Relaxed point defects in Mn3N (P6322)

Each is one defect in a periodic cell, named by the atoms that it adds and removes. Nearby atoms may have rearranged, and its site needn't be the most stable one. Unless it was free, the lattice is the bulk crystal's, which may come from another functional.

One N vacancy (Mn48N15, net moment 0.2 μB), relaxed in r2SCAN:
63
Lattice="9.6752 0 0 -4.8376 -8.5919 0 4.8376 0 -9.0907" pbc="T T T"
Mn 1.536 -8.587 -9.07
Mn 8.831 -7.169 -9.055
Mn 3.978 -7.15 -9.058
Mn 8.795 -4.313 -9.066
Mn 6.396 -2.851 -9.062
Mn 11.174 -5.747 -9.047
Mn 11.233 -2.888 -9.039
N 4.838 -5.689 -7.954
N 12.089 -1.401 -7.962
N 7.262 -1.401 -7.947
Mn 0.844 -7.169 -6.854
Mn 5.697 -7.15 -6.85
Mn 8.176 -5.747 -6.862
Mn 8.118 -2.888 -6.869
Mn 8.139 -8.587 -6.839
Mn 3.254 -5.726 -6.795
Mn 5.699 -4.298 -6.815
Mn 10.555 -4.313 -6.843
Mn 3.279 -2.851 -6.847
Mn 5.697 -1.444 -6.781
Mn 10.528 -1.433 -6.785
Mn 8.125 -0.002 -6.813
N 2.407 -7.19 -5.691
N 7.268 -7.192 -5.692
N 4.84 -2.903 -5.677
N 9.676 -2.905 -5.697
Mn 1.578 -5.735 -4.573
Mn 6.414 -5.727 -4.575
Mn 8.82 -4.305 -4.558
Mn 3.996 -1.432 -4.573
Mn 8.828 -1.44 -4.578
Mn -0.848 -7.159 -4.523
Mn 3.992 -7.163 -4.525
Mn 3.98 -4.302 -4.543
Mn 1.569 -2.868 -4.514
Mn 6.414 -2.872 -4.514
Mn 6.4 -0.007 -4.542
Mn 11.244 0 -4.548
N 0.004 -5.701 -3.415
N 4.834 -5.701 -3.403
N 2.419 -1.403 -3.409
N 7.256 -1.401 -3.409
Mn 0.846 -7.163 -2.294
Mn 5.686 -7.159 -2.295
Mn 0.857 -4.302 -2.275
Mn 5.693 -4.305 -2.26
Mn 3.268 -2.868 -2.304
Mn 8.099 -2.872 -2.304
Mn 3.268 0 -2.27
Mn 8.113 -0.007 -2.276
Mn -1.577 -5.727 -2.243
Mn 3.26 -5.735 -2.245
Mn 0.842 -1.432 -2.245
Mn 5.684 -1.44 -2.24
N -2.43 -7.192 -1.126
N 2.431 -7.19 -1.127
N -0.003 -2.903 -1.141
N 4.837 -2.905 -1.121
Mn 1.584 -5.726 -0.023
Mn -0.861 -4.298 -0.003
Mn 3.984 -1.433 -0.033
Mn 8.815 -1.444 -0.037
Mn 6.388 -0.002 -0.005
